Relaxed crystal structures

Mg2PdCd (Fm-3m), relaxed in r2SCAN:
{"group": "Fm-3m", "cell": {"a": 6.583}, "sites": [["Pd", "4a", 0, 0, 0], ["Cd", "4b", 0.5, 0.5, 0.5], ["Mg", "8c", 0.25, 0.25, 0.25]]}

Li2PdCd (Fm-3m), relaxed in r2SCAN:
{"group": "Fm-3m", "cell": {"a": 6.206}, "sites": [["Pd", "4a", 0, 0, 0], ["Cd", "4b", 0.5, 0.5, 0.5], ["Li", "8c", 0.25, 0.25, 0.25]]}

LiPdCd2 (Fm-3m), relaxed in r2SCAN:
{"group": "Fm-3m", "cell": {"a": 6.485}, "sites": [["Pd", "4a", 0, 0, 0], ["Li", "4b", 0.5, 0.5, 0.5], ["Cd", "8c", 0.25, 0.25, 0.25]]}

LiPdCd2 (Fm-3m), relaxed in PBEsol:
{"group": "Fm-3m", "cell": {"a": 6.428}, "sites": [["Pd", "4a", 0, 0, 0], ["Li", "4b", 0.5, 0.5, 0.5], ["Cd", "8c", 0.25, 0.25, 0.25]]}

NaPdCd2 (Fm-3m), relaxed in r2SCAN:
{"group": "Fm-3m", "cell": {"a": 6.713}, "sites": [["Pd", "4a", 0, 0, 0], ["Na", "4b", 0.5, 0.5, 0.5], ["Cd", "8c", 0.25, 0.25, 0.25]]}

PdAgCd2 (Fm-3m), relaxed in PBEsol:
{"group": "Fm-3m", "cell": {"a": 6.51}, "sites": [["Pd", "4a", 0, 0, 0], ["Ag", "4b", 0.5, 0.5, 0.5], ["Cd", "8c", 0.25, 0.25, 0.25]]}

PdAgCd2 (Fm-3m), relaxed in r2SCAN:
{"group": "Fm-3m", "cell": {"a": 6.573}, "sites": [["Pd", "4a", 0, 0, 0], ["Ag", "4b", 0.5, 0.5, 0.5], ["Cd", "8c", 0.25, 0.25, 0.25]]}

PdAuCd2 (Fm-3m), relaxed in PBEsol:
{"group": "Fm-3m", "cell": {"a": 6.521}, "sites": [["Pd", "4a", 0, 0, 0], ["Au", "4b", 0.5, 0.5, 0.5], ["Cd", "8c", 0.25, 0.25, 0.25]]}

Pd3Ag5Cd8 (Pm-3m), relaxed in r2SCAN:
{"group": "Pm-3m", "cell": {"a": 6.602}, "sites": [["Ag", "1a", 0, 0, 0], ["Pd", "3c", 0, 0.5, 0.5], ["Ag", "1b", 0.5, 0.5, 0.5], ["Ag", "3d", 0.5, 0, 0], ["Cd", "8g", 0.2531, 0.2531, 0.2531]]}

PdCuCd2 (Fm-3m), relaxed in PBEsol:
{"group": "Fm-3m", "cell": {"a": 6.352}, "sites": [["Pd", "4a", 0, 0, 0], ["Cu", "4b", 0.5, 0.5, 0.5], ["Cd", "8c", 0.25, 0.25, 0.25]]}

Pd3Ag5Cd8 (P4/mmm), relaxed in r2SCAN:
{"group": "P4/mmm", "cell": {"a": 3.312, "c": 26.313}, "sites": [["Pd", "1a", 0, 0, 0], ["Pd", "2g", 0, 0, 0.1186], ["Ag", "2g", 0, 0, 0.2415], ["Ag", "2g", 0, 0, 0.3713], ["Ag", "1b", 0, 0, 0.5], ["Cd", "2h", 0.5, 0.5, 0.0591], ["Cd", "2h", 0.5, 0.5, 0.1773], ["Cd", "2h", 0.5, 0.5, 0.3063], ["Cd", "2h", 0.5, 0.5, 0.4357]]}

Pd3Ag5Cd8 (Pmm2), relaxed in r2SCAN:
{"group": "Pmm2", "cell": {"a": 4.764, "b": 6.255, "c": 9.658}, "sites": [["Pd", "1a", 0, 0, 0.406], ["Pd", "1a", 0, 0, 0.9089], ["Ag", "1b", 0, 0.5, 0.4113], ["Ag", "1b", 0, 0.5, 0.9095], ["Ag", "1c", 0.5, 0, 0.115], ["Ag", "1c", 0.5, 0, 0.6129], ["Pd", "1d", 0.5, 0.5, 0.1179], ["Ag", "1d", 0.5, 0.5, 0.6162], ["Cd", "2g", 0, 0.2507, 0.1559], ["Cd", "2g", 0, 0.2437, 0.6575], ["Cd", "2h", 0.5, 0.2476, 0.3649], ["Cd", "2h", 0.5, 0.2479, 0.872]]}
